Relaxed structures from a DFT study of interstitial H in amorphous In-Ga-Zn oxide (In:Ga:Zn = 1:1:2)

They can include metastable forms and reference structures, such as a clean host or a free molecule. Learned potentials proposed many of the starting structures, and made any amorphous part.

A periodic cell (Ga18HIn18O90Zn36, charge +1), relaxed in r2SCAN:
163
Lattice="12.7859 0 0 0 12.7859 0 0 0 12.7859" pbc="T T T"
O 12.278 4.591 0.025
O 5.934 6.356 0.025
In 4.815 10.318 0.01
O 11.047 7.585 0.069
Ga 12.691 8.453 0.191
Zn 11.057 11.459 0.265
O 12.687 10.305 0.424
O 4.822 12.37 0.392
O 2.913 5.599 0.511
In 11.493 2.246 0.575
Zn 8.485 3.149 0.648
Zn 7.222 7.691 0.809
O 6.776 9.727 0.761
O 9.623 10.229 0.753
In 10.455 5.561 0.914
O 6.631 2.623 0.958
O 7.929 12.627 0.988
In 0.981 5.53 1.226
O 1.727 12.731 1.285
O 11.245 0.268 1.357
Ga 1.282 10.941 1.415
Zn 6.276 0.693 1.478
O 3.077 10.368 1.487
Ga 8.082 10.898 1.512
O 10.133 3.471 1.612
O 0.789 7.638 1.557
Zn 10.051 8.581 1.647
In 4.497 6.425 1.673
O 8.923 7.004 1.654
O 0.304 2.514 1.956
Zn 3.804 12.198 2.188
O 11.867 5.617 2.451
H 5.516 9.973 2.538
O 4.76 4.615 2.641
O 6.282 7.271 2.598
Zn 6.294 3.485 2.873
O 5.446 0.086 3.136
Ga 10.931 0.349 3.123
In 1.418 1.113 3.064
O 1.627 4.684 3.069
O 0.935 10.333 3.137
O 3.235 2.133 3.17
Zn 12.497 3.853 3.217
Zn 7.964 6.195 3.159
O 3.256 7.294 3.238
Zn 12.382 7.296 3.191
O 7.962 4.326 3.263
O 11.102 8.706 3.26
In 2.889 9.3 3.335
O 7.913 10.423 3.296
Ga 3.303 3.915 3.439
O 5.065 9.953 3.397
Zn 9.632 3.457 3.531
O 9.515 1.397 3.63
Ga 12.097 10.072 3.947
O 10.771 11.439 3.927
O 2.79 12.482 3.942
O 12.402 0.903 4.129
Zn 2.108 6.173 4.342
In 6.33 8.433 4.287
Ga 4.327 1.105 4.46
O 5.645 2.541 4.531
O 11.185 3.864 4.61
Ga 9.108 10.838 4.587
Zn 6.138 11.534 4.597
O 0.338 6.671 4.939
O 8.103 7.233 4.883
O 3.186 4.686 5.196
Ga 8.896 1.134 5.308
O 3.043 9.645 5.385
O 8.217 12.249 5.516
Zn 11.606 5.464 5.55
O 12.578 9.633 5.672
O 6.742 9.902 5.694
Zn 3.012 11.565 5.67
O 4.898 12.455 5.778
Ga 12.162 1.119 5.913
O 8.122 2.66 5.934
O 5.155 7.408 5.858
O 3.361 1.73 6
Ga 6.325 3.062 6.125
Zn 9.399 8.089 6.117
O 9.696 10.01 6.134
Zn 4.533 5.59 6.252
Zn 7.164 6.408 6.357
O 10.385 1.363 6.49
Ga 3.786 8.501 6.598
O 6.32 4.811 6.727
O 11.005 7.169 6.684
In 0.353 7.901 6.659
O 0.561 2.237 6.778
O 12.739 12.441 6.816
In 2.536 3.403 6.851
Zn 9.524 3.409 6.911
In 11.632 10.767 7.101
O 10.942 4.542 7.235
O 2.357 7.486 7.152
Zn 8.494 11.365 7.303
Ga 6.57 9.25 7.401
In 4.34 0.652 7.6
O 1.038 4.738 7.591
O 7.772 7.803 7.6
O 2.663 11.906 7.61
O 5.748 2.287 7.724
Zn 1.305 0.678 7.939
O 3.815 4.891 7.973
O 4.816 9.211 7.958
In 12.396 3.386 8.265
O 10.221 11.57 8.374
O 0.309 9.914 8.499
O 7.359 10.441 8.537
O 7.934 0.293 8.618
In 9.978 0.855 8.572
O 2.8 1.998 8.579
In 11.007 6.163 8.588
In 2.151 6.039 8.746
O 9.125 2.812 8.797
O 0.079 7.159 8.771
Ga 1.737 11.039 9.009
O 11.794 1.572 9.196
Zn 5.315 4.864 9.181
In 7.119 2.147 9.252
O 5.12 12.44 9.33
Zn 4.556 10.456 9.416
Zn 7.832 7.325 9.479
Ga 6.939 11.837 9.737
Ga 12.546 8.703 9.804
O 1.086 12.579 9.769
O 11.538 4.399 9.928
O 9.441 6.214 9.882
O 6.209 6.374 9.957
O 10.771 9.012 10.095
O 2.816 10.128 10.137
Ga 3.083 2.72 10.222
Zn 10.109 10.838 10.217
O 1.873 4.135 10.428
O 3.217 6.754 10.361
O 7.255 3.832 10.542
Ga 12.407 0.497 10.579
In 9.52 3.921 10.594
O 4.564 3.785 10.759
O 5.85 10.557 10.917
O 8.397 11.535 10.961
O 6.64 1.139 11.104
Zn 0.157 3.901 11.205
Zn 5.079 7.282 11.207
Zn 2.602 8.479 11.159
O 11.149 12.156 11.224
Zn 4.828 0.284 11.315
Zn 9.91 7.703 11.295
O 0.697 8.325 11.318
O 8.008 8.041 11.397
O 3.277 1.445 11.514
Zn 3.235 5.155 11.531
Zn 7.228 5.571 11.596
Zn 7.599 9.874 11.64
O 0.151 1.813 11.81
Zn 5.991 2.946 11.909
Zn 8.471 0.491 12.012
O 9.608 2.133 11.968
O 8.914 4.916 12.377
O 4.12 8.459 12.364
Zn 1.796 1.082 12.576

A periodic cell (Ga18HIn18O90Zn36, charge +1), relaxed in HSE06:
163
Lattice="12.7859 0 0 0 12.7859 0 0 0 12.7859" pbc="T T T"
O 12.322 4.673 0.022
O 5.939 6.363 0.04
In 4.824 10.32 0.016
O 11.048 7.598 0.061
Ga 12.695 8.451 0.172
Zn 11.074 11.438 0.271
O 12.708 10.295 0.434
O 4.811 12.355 0.392
O 2.932 5.618 0.518
In 11.469 2.187 0.586
Zn 8.492 3.177 0.663
Zn 7.223 7.694 0.83
O 6.777 9.729 0.764
O 9.624 10.228 0.766
In 10.484 5.568 0.898
O 6.637 2.613 0.957
O 7.916 12.617 0.982
In 1.003 5.562 1.228
O 1.719 12.718 1.298
O 11.237 0.24 1.382
Ga 1.289 10.926 1.439
Zn 6.268 0.681 1.476
O 0.785 7.645 1.543
O 3.082 10.36 1.506
Ga 8.088 10.899 1.516
O 10.172 3.472 1.591
O 8.932 7.001 1.648
In 4.51 6.4 1.694
Zn 10.06 8.577 1.651
O 0.28 2.484 1.951
Zn 3.794 12.195 2.193
O 11.862 5.632 2.448
H 5.534 9.948 2.536
O 6.275 7.264 2.613
O 4.748 4.604 2.662
Zn 6.291 3.477 2.873
O 1.622 4.682 3.049
O 5.429 0.081 3.134
Ga 10.951 0.34 3.147
In 1.414 1.111 3.062
O 3.216 2.133 3.183
Zn 12.475 3.86 3.175
O 7.975 4.321 3.183
Zn 7.976 6.196 3.159
O 3.246 7.289 3.225
Zn 12.383 7.304 3.181
O 0.941 10.309 3.153
O 11.11 8.716 3.265
In 2.904 9.288 3.337
O 7.926 10.458 3.302
Ga 3.285 3.909 3.445
O 5.08 9.93 3.389
Zn 9.632 3.446 3.51
O 9.535 1.386 3.637
O 2.778 12.495 3.948
Ga 12.103 10.068 3.965
O 10.788 11.438 3.954
O 12.417 0.905 4.146
Zn 2.095 6.164 4.332
In 6.319 8.416 4.3
Ga 4.321 1.103 4.461
O 5.657 2.517 4.526
O 11.177 3.871 4.592
Ga 9.114 10.852 4.598
Zn 6.121 11.524 4.585
O 0.332 6.673 4.939
O 8.093 7.233 4.883
O 3.157 4.676 5.197
Ga 8.913 1.141 5.311
O 3.06 9.648 5.373
Zn 11.589 5.461 5.54
O 8.243 12.261 5.533
O 12.564 9.625 5.694
O 6.736 9.895 5.683
Zn 3.012 11.568 5.671
O 4.893 12.461 5.775
Ga 12.175 1.127 5.926
O 8.143 2.675 5.909
O 5.134 7.407 5.85
O 3.379 1.749 6.012
Ga 6.344 3.047 6.109
Zn 9.393 8.094 6.115
O 9.698 10.012 6.138
Zn 4.537 5.57 6.219
Zn 7.145 6.425 6.367
O 10.397 1.376 6.496
O 6.316 4.806 6.639
Ga 3.779 8.504 6.596
O 10.987 7.146 6.681
In 0.326 7.887 6.65
O 0.566 2.24 6.803
O 12.736 12.445 6.819
In 2.546 3.403 6.872
Zn 9.537 3.403 6.924
In 11.637 10.78 7.107
O 10.966 4.532 7.244
O 2.335 7.51 7.151
Zn 8.505 11.372 7.312
Ga 6.563 9.268 7.393
In 4.356 0.663 7.59
O 1.06 4.717 7.64
O 7.75 7.814 7.601
O 2.661 11.918 7.609
O 5.784 2.279 7.715
Zn 1.326 0.684 7.935
O 4.814 9.212 7.947
O 3.818 4.911 7.96
In 12.402 3.384 8.283
O 10.229 11.59 8.367
O 0.292 9.936 8.511
O 7.34 10.465 8.523
O 7.95 0.311 8.637
In 9.978 0.868 8.564
O 2.831 2.002 8.584
In 11.008 6.148 8.585
In 2.163 6.062 8.721
O 9.119 2.819 8.804
O 0.058 7.169 8.751
Ga 1.725 11.054 9.001
O 11.776 1.581 9.209
Zn 5.257 4.883 9.228
In 7.123 2.155 9.259
O 5.126 12.446 9.303
Zn 4.556 10.473 9.401
Zn 7.83 7.316 9.475
Ga 6.941 11.856 9.734
Ga 12.536 8.708 9.793
O 1.078 12.593 9.762
O 11.527 4.384 9.936
O 9.449 6.219 9.866
O 6.21 6.361 9.973
O 10.771 9.022 10.095
O 2.813 10.136 10.102
Ga 3.079 2.699 10.239
Zn 10.114 10.853 10.21
O 3.205 6.737 10.353
O 1.865 4.09 10.466
Ga 12.399 0.498 10.576
O 7.272 3.811 10.575
In 9.522 3.904 10.605
O 4.555 3.77 10.772
O 5.839 10.598 10.92
O 8.396 11.534 10.951
O 6.627 1.127 11.086
Zn 2.603 8.489 11.123
Zn 0.138 3.89 11.228
Zn 5.082 7.276 11.226
O 11.168 12.143 11.232
Zn 4.82 0.259 11.306
Zn 9.903 7.715 11.287
O 0.695 8.336 11.3
O 8.001 8.054 11.376
O 3.267 1.42 11.519
Zn 3.195 5.143 11.535
Zn 7.241 5.575 11.604
Zn 7.578 9.881 11.632
O 0.126 1.799 11.828
Zn 5.993 2.926 11.912
Zn 8.45 0.488 12.012
O 9.607 2.126 11.976
O 4.12 8.496 12.322
O 8.943 4.924 12.37
Zn 1.783 1.076 12.587

A periodic cell (Ga18HIn18O90Zn36, charge -1), relaxed in r2SCAN:
163
Lattice="12.7859 0 0 0 12.7859 0 0 0 12.7859" pbc="T T T"
O 10.984 7.526 -0.001
O 12.242 4.503 0.052
Ga 12.619 8.41 0.196
Zn 11.014 11.48 0.269
O 12.535 10.243 0.469
In 11.521 2.25 0.599
Zn 8.496 3.086 0.63
O 2.869 5.502 0.551
O 6.891 9.593 0.634
In 4.768 9.922 0.627
O 9.652 10.191 0.738
O 4.918 12.09 0.72
Zn 7.194 7.575 0.792
In 10.424 5.53 0.907
O 7.999 12.562 1.041
O 6.658 2.617 1.096
H 4.26 8.096 1.065
O 2.721 9.974 1.216
In 0.945 5.459 1.259
O 1.524 12.687 1.251
O 11.197 0.283 1.363
Ga 8.085 10.803 1.449
Ga 1.179 10.906 1.379
Zn 6.376 0.655 1.573
O 10.103 3.451 1.642
O 8.914 6.971 1.635
O 0.686 7.557 1.56
Zn 10.034 8.545 1.624
In 4.424 6.467 1.757
O 0.297 2.505 2.014
O 11.809 5.562 2.478
O 6.316 7.259 2.625
Zn 4.214 11.927 2.582
O 4.74 4.656 2.667
Zn 6.317 3.571 2.917
In 1.487 1.063 3.007
O 4.829 10.016 2.951
Ga 10.96 0.374 3.135
O 1.574 4.672 3.134
O 3.251 2.177 3.2
Zn 7.968 6.284 3.234
Zn 12.315 7.245 3.21
O 11.079 8.697 3.246
O 7.951 10.297 3.246
O 0.909 10.4 3.159
Zn 12.482 3.817 3.285
In 2.82 9.255 3.283
O 5.688 0.238 3.366
O 7.966 4.413 3.422
O 3.119 7.246 3.397
Ga 3.28 3.963 3.476
Zn 9.627 3.507 3.552
O 9.556 1.433 3.665
Ga 12.078 10.066 3.914
O 10.76 11.446 3.901
O 2.915 12.507 3.937
In 6.304 8.805 3.971
O 12.461 0.873 4.135
Ga 4.355 1.242 4.517
Zn 1.989 6.158 4.457
Ga 9.115 10.818 4.533
O 5.617 2.698 4.604
O 11.174 3.843 4.677
O 8.121 7.52 4.782
Zn 6.322 11.857 4.858
O 0.218 6.665 5.005
O 3.154 4.72 5.229
Ga 8.935 1.188 5.338
O 3.021 9.718 5.367
O 8.255 12.277 5.468
Zn 11.553 5.455 5.622
O 12.527 9.634 5.647
O 6.58 10.045 5.614
Zn 3.093 11.61 5.691
O 5.138 7.545 5.767
Ga 12.186 1.168 5.906
O 4.908 12.621 5.883
O 3.333 1.834 6.03
O 8.11 2.671 5.999
Zn 7.045 6.663 6.103
O 9.672 10.06 6.121
Ga 6.359 3.254 6.154
Zn 4.502 5.725 6.201
Zn 9.377 8.122 6.163
O 10.412 1.374 6.512
O 6.333 5.028 6.559
Ga 3.762 8.561 6.561
In 0.298 7.942 6.702
O 0.551 2.299 6.798
O 10.961 7.21 6.779
O 12.748 12.486 6.824
In 2.525 3.494 6.91
Zn 9.474 3.436 7.028
O 2.329 7.521 7.11
In 11.628 10.812 7.063
O 10.915 4.565 7.304
Ga 6.488 9.31 7.305
Zn 8.559 11.375 7.301
O 7.72 7.895 7.523
In 4.323 0.831 7.643
O 2.675 12.014 7.587
O 1.023 4.789 7.686
O 5.729 2.745 7.854
O 3.794 4.987 7.933
Zn 1.293 0.732 7.964
O 4.789 9.18 7.997
In 12.394 3.414 8.314
O 0.264 9.915 8.425
O 7.282 10.513 8.42
O 10.253 11.576 8.384
O 8.008 0.323 8.514
In 10.015 0.87 8.604
O 2.77 2.035 8.627
In 11.012 6.191 8.672
In 2.186 6.132 8.752
O 0.096 7.185 8.812
O 9.1 2.781 8.854
Ga 1.74 11.05 8.883
Zn 5.369 4.592 9.013
O 11.835 1.58 9.225
O 5.449 0.332 9.271
In 6.998 2.001 9.364
Zn 7.745 7.252 9.355
Ga 6.915 11.909 9.595
O 6.207 6.151 9.835
Ga 12.582 8.753 9.818
Zn 4.558 9.915 9.81
O 1.087 12.542 9.763
O 9.382 6.186 9.876
O 2.653 9.926 9.897
O 11.548 4.404 9.988
O 10.798 9.009 10.099
Zn 10.081 10.808 10.223
Ga 3.151 2.554 10.337
O 3.152 6.682 10.475
Ga 12.422 0.467 10.599
O 7.288 3.677 10.636
O 1.913 3.939 10.558
In 9.516 3.875 10.619
O 4.593 3.679 10.807
O 5.769 11.021 10.825
O 8.383 11.537 10.875
Zn 5.099 7.124 11.092
O 7.911 8.164 11.125
Zn 0.176 3.82 11.243
Zn 2.585 8.472 11.223
O 11.132 12.149 11.214
Zn 9.786 7.756 11.263
O 6.719 1.102 11.396
O 0.692 8.338 11.356
Zn 7.175 5.439 11.531
Zn 7.35 9.942 11.5
O 3.419 1.202 11.555
Zn 3.243 5.032 11.578
O 4.46 8.857 11.569
Zn 5.024 12.781 11.594
O 0.198 1.74 11.845
Zn 8.516 0.426 12.039
O 9.673 2.098 12.004
Zn 5.988 2.862 12.016
O 8.892 4.88 12.382
Zn 1.866 0.912 12.517
O 5.934 6.312 12.726

A periodic cell (Ga18HIn18O90Zn36, charge -1), relaxed in HSE06:
163
Lattice="12.7859 0 0 0 12.7859 0 0 0 12.7859" pbc="T T T"
O 12.262 4.519 0.062
Ga 12.616 8.407 0.17
Zn 11.037 11.468 0.281
O 2.878 5.518 0.545
O 12.562 10.233 0.471
In 11.509 2.228 0.615
Zn 8.502 3.102 0.621
O 6.895 9.594 0.634
In 4.774 9.909 0.632
O 4.927 12.064 0.729
Zn 7.192 7.57 0.8
O 9.662 10.189 0.75
In 10.439 5.533 0.893
O 7.995 12.552 1.043
O 6.664 2.611 1.095
H 4.273 8.094 1.065
In 0.956 5.476 1.243
O 2.747 9.996 1.262
O 1.516 12.672 1.268
O 11.19 0.274 1.381
Ga 8.094 10.798 1.447
Ga 1.186 10.889 1.407
O 0.683 7.553 1.526
Zn 6.385 0.65 1.591
O 10.116 3.457 1.628
O 8.921 6.964 1.627
Zn 10.043 8.537 1.626
In 4.422 6.465 1.764
O 0.27 2.476 2.031
O 11.806 5.577 2.461
O 6.31 7.264 2.629
Zn 4.22 11.914 2.592
O 4.721 4.658 2.675
Zn 6.305 3.577 2.919
In 1.485 1.057 3.008
O 4.847 10.007 2.958
O 1.567 4.673 3.105
Ga 10.98 0.371 3.151
O 3.231 2.177 3.219
Zn 7.969 6.288 3.23
Zn 12.327 7.252 3.186
O 11.093 8.701 3.247
O 7.972 10.301 3.247
O 0.912 10.369 3.177
Zn 12.465 3.835 3.258
In 2.848 9.251 3.298
O 5.68 0.238 3.375
O 7.962 4.414 3.39
O 3.099 7.246 3.378
Zn 9.616 3.5 3.534
Ga 3.261 3.961 3.472
O 9.576 1.427 3.673
In 6.339 8.824 3.948
Ga 12.081 10.062 3.935
O 10.773 11.445 3.916
O 2.912 12.517 3.942
O 12.477 0.861 4.154
Zn 1.976 6.148 4.437
Ga 4.348 1.245 4.524
Ga 9.124 10.831 4.539
O 5.621 2.684 4.609
O 11.156 3.864 4.656
O 8.11 7.528 4.776
Zn 6.32 11.87 4.875
O 0.213 6.666 4.996
O 3.12 4.709 5.225
Ga 8.949 1.194 5.34
O 3.027 9.723 5.365
O 8.262 12.288 5.469
Zn 11.515 5.468 5.603
O 6.573 10.045 5.603
O 12.509 9.629 5.673
Zn 3.086 11.615 5.699
O 5.107 7.539 5.763
Ga 12.2 1.168 5.919
O 4.897 12.629 5.889
O 3.348 1.849 6.05
O 8.123 2.674 5.993
Ga 6.372 3.254 6.149
Zn 7.002 6.705 6.104
O 9.676 10.069 6.124
Zn 4.501 5.702 6.162
Zn 9.36 8.136 6.164
O 10.422 1.377 6.511
O 6.332 5.032 6.481
Ga 3.756 8.563 6.557
In 0.273 7.924 6.685
O 0.552 2.301 6.818
O 10.937 7.184 6.758
O 12.749 12.489 6.835
In 2.536 3.494 6.929
Zn 9.477 3.438 7.039
O 2.306 7.548 7.112
In 11.641 10.822 7.081
O 10.936 4.554 7.306
Ga 6.478 9.337 7.299
Zn 8.57 11.384 7.305
O 7.698 7.916 7.519
In 4.323 0.832 7.643
O 2.673 12.019 7.601
O 1.051 4.765 7.745
O 5.761 2.778 7.863
O 3.798 5 7.915
Zn 1.306 0.739 7.974
O 4.783 9.185 7.986
In 12.396 3.413 8.324
O 0.259 9.943 8.45
O 7.266 10.545 8.4
O 10.261 11.596 8.377
O 8.028 0.341 8.54
In 10.019 0.885 8.591
O 2.793 2.036 8.637
In 2.206 6.157 8.719
In 11.011 6.177 8.657
O 0.069 7.197 8.779
O 9.105 2.79 8.858
Ga 1.732 11.067 8.902
Zn 5.35 4.582 9.021
O 5.469 0.349 9.239
O 11.82 1.588 9.237
Zn 7.741 7.244 9.344
In 7 2.005 9.366
Ga 6.916 11.924 9.596
O 6.207 6.138 9.833
O 9.392 6.196 9.85
Ga 12.568 8.755 9.805
Zn 4.551 9.92 9.805
O 1.079 12.561 9.771
O 2.652 9.956 9.916
O 11.542 4.393 9.99
O 10.793 9.02 10.094
Zn 10.081 10.824 10.217
Ga 3.158 2.526 10.356
O 3.144 6.667 10.457
Ga 12.406 0.469 10.602
O 1.912 3.878 10.617
In 9.526 3.853 10.626
O 7.306 3.653 10.661
O 4.593 3.661 10.808
O 5.764 11.029 10.807
O 8.375 11.531 10.871
Zn 5.107 7.117 11.107
O 7.905 8.166 11.106
Zn 9.782 7.758 11.242
Zn 2.586 8.462 11.191
O 11.142 12.136 11.224
Zn 0.158 3.799 11.256
O 0.685 8.337 11.331
O 6.707 1.087 11.383
Zn 7.189 5.438 11.516
Zn 7.336 9.94 11.493
O 3.411 1.174 11.568
Zn 3.223 5.016 11.573
O 4.462 8.855 11.567
Zn 5.023 12.761 11.619
O 0.172 1.72 11.866
Zn 8.498 0.42 12.04
O 9.676 2.092 12.007
Zn 5.988 2.844 12.017
O 8.922 4.888 12.362
Zn 1.847 0.899 12.526
O 5.947 6.303 12.724
O 10.982 7.53 12.774

A periodic cell (Ga18In18O90Zn36), relaxed in r2SCAN:
162
Lattice="12.7859 0 0 0 12.7859 0 0 0 12.7859" pbc="T T T"
O 12.276 4.537 0.028
Ga 12.591 8.413 0.15
Zn 11.036 11.487 0.248
O 12.562 10.251 0.393
O 2.898 5.732 0.459
In 4.805 10.115 0.527
In 11.535 2.255 0.572
Zn 8.511 3.095 0.606
O 6.89 9.644 0.614
Zn 7.227 7.626 0.671
O 9.664 10.202 0.716
O 4.899 12.222 0.7
In 10.43 5.541 0.882
O 8.009 12.582 1.024
O 6.677 2.631 1.074
O 2.759 9.837 1.091
In 0.97 5.526 1.202
O 1.603 12.625 1.217
O 11.211 0.291 1.337
Ga 1.242 10.842 1.291
Ga 8.108 10.829 1.44
O 0.663 7.596 1.532
Zn 6.391 0.686 1.563
O 10.121 3.467 1.609
O 8.888 6.995 1.598
Zn 10.032 8.555 1.612
In 4.493 6.38 1.697
O 0.33 2.468 1.973
O 11.823 5.57 2.445
O 6.241 7.326 2.5
O 4.75 4.57 2.606
Zn 4.245 11.968 2.591
O 4.838 10.01 2.81
Zn 6.349 3.535 2.921
In 1.496 1.008 2.977
O 1.625 4.678 3.03
Ga 10.972 0.384 3.109
O 0.945 10.362 3.083
O 3.248 2.133 3.21
Zn 12.524 3.817 3.211
Zn 7.926 6.299 3.16
O 3.193 7.257 3.199
Zn 12.303 7.255 3.181
O 11.076 8.713 3.235
In 2.847 9.272 3.238
O 7.968 10.299 3.231
O 5.719 0.243 3.375
O 7.978 4.433 3.39
Zn 9.651 3.526 3.525
Ga 3.294 3.919 3.459
O 9.566 1.443 3.639
In 6.309 8.835 3.913
Ga 12.113 10.072 3.877
O 10.789 11.448 3.868
O 2.922 12.464 3.938
O 12.476 0.862 4.11
Zn 2.051 6.18 4.319
Ga 4.365 1.238 4.535
Ga 9.152 10.817 4.508
O 5.613 2.705 4.605
O 11.226 3.835 4.617
O 8.055 7.527 4.714
O 0.289 6.664 4.932
Zn 6.353 11.884 4.887
O 3.147 4.733 5.181
Ga 8.952 1.187 5.314
O 3.08 9.701 5.315
O 8.285 12.266 5.456
Zn 11.579 5.447 5.559
O 12.567 9.646 5.614
O 6.533 10.041 5.59
O 5.122 7.517 5.73
Zn 3.107 11.593 5.704
Ga 12.201 1.171 5.88
O 4.917 12.628 5.895
O 3.342 1.836 6.036
O 8.11 2.66 5.978
Zn 7.019 6.658 6.069
Zn 9.367 8.105 6.084
O 9.685 10.038 6.093
Ga 6.361 3.241 6.161
Zn 4.499 5.701 6.195
O 10.425 1.377 6.487
Ga 3.777 8.548 6.546
O 6.338 5.016 6.575
In 0.309 7.92 6.635
O 10.962 7.175 6.668
O 0.561 2.3 6.777
O 12.77 12.49 6.797
In 2.511 3.498 6.883
Zn 9.464 3.433 7.012
In 11.667 10.81 7.047
O 2.333 7.534 7.09
O 10.917 4.55 7.252
Ga 6.486 9.304 7.284
Zn 8.578 11.347 7.29
O 7.72 7.886 7.486
O 2.694 11.992 7.6
In 4.318 0.83 7.661
O 1.015 4.795 7.664
O 5.733 2.717 7.859
O 3.79 4.976 7.918
Zn 1.295 0.722 7.954
O 4.793 9.151 8.004
In 12.386 3.41 8.282
O 0.295 9.934 8.434
O 7.286 10.494 8.409
O 10.27 11.569 8.353
O 8.006 0.304 8.508
In 10.016 0.864 8.573
O 2.76 2.046 8.622
In 11.003 6.186 8.596
In 2.179 6.141 8.721
O 0.069 7.197 8.74
O 9.095 2.776 8.837
Ga 1.768 11.048 8.924
Zn 5.376 4.586 8.996
O 11.835 1.577 9.195
O 5.433 0.289 9.299
Zn 7.749 7.245 9.324
In 7.02 1.992 9.357
Ga 6.914 11.883 9.591
O 6.208 6.163 9.825
O 9.389 6.206 9.823
Ga 12.574 8.743 9.782
Zn 4.56 9.884 9.825
O 1.096 12.552 9.763
O 11.534 4.411 9.952
O 2.68 9.963 9.996
O 10.79 9.013 10.076
Zn 10.102 10.822 10.199
Ga 3.134 2.592 10.324
O 3.16 6.738 10.417
Ga 12.421 0.48 10.579
O 7.278 3.702 10.609
In 9.507 3.888 10.594
O 1.917 3.991 10.554
O 4.591 3.708 10.8
O 5.764 10.968 10.855
O 8.385 11.53 10.856
Zn 5.081 7.145 11.024
Zn 0.164 3.842 11.204
Zn 9.795 7.734 11.218
O 7.892 8.109 11.179
O 11.115 12.178 11.194
O 0.668 8.283 11.316
Zn 2.561 8.475 11.302
O 6.739 1.119 11.374
Zn 5.016 0.058 11.51
O 3.409 1.242 11.537
Zn 3.263 5.085 11.528
Zn 7.154 5.459 11.524
Zn 7.417 9.933 11.49
O 4.429 8.784 11.745
O 0.205 1.756 11.818
Zn 8.535 0.434 12.021
O 9.678 2.118 11.98
Zn 5.993 2.877 11.998
O 8.88 4.909 12.357
Zn 1.86 0.916 12.503
O 5.867 6.35 12.721
O 10.961 7.53 12.767
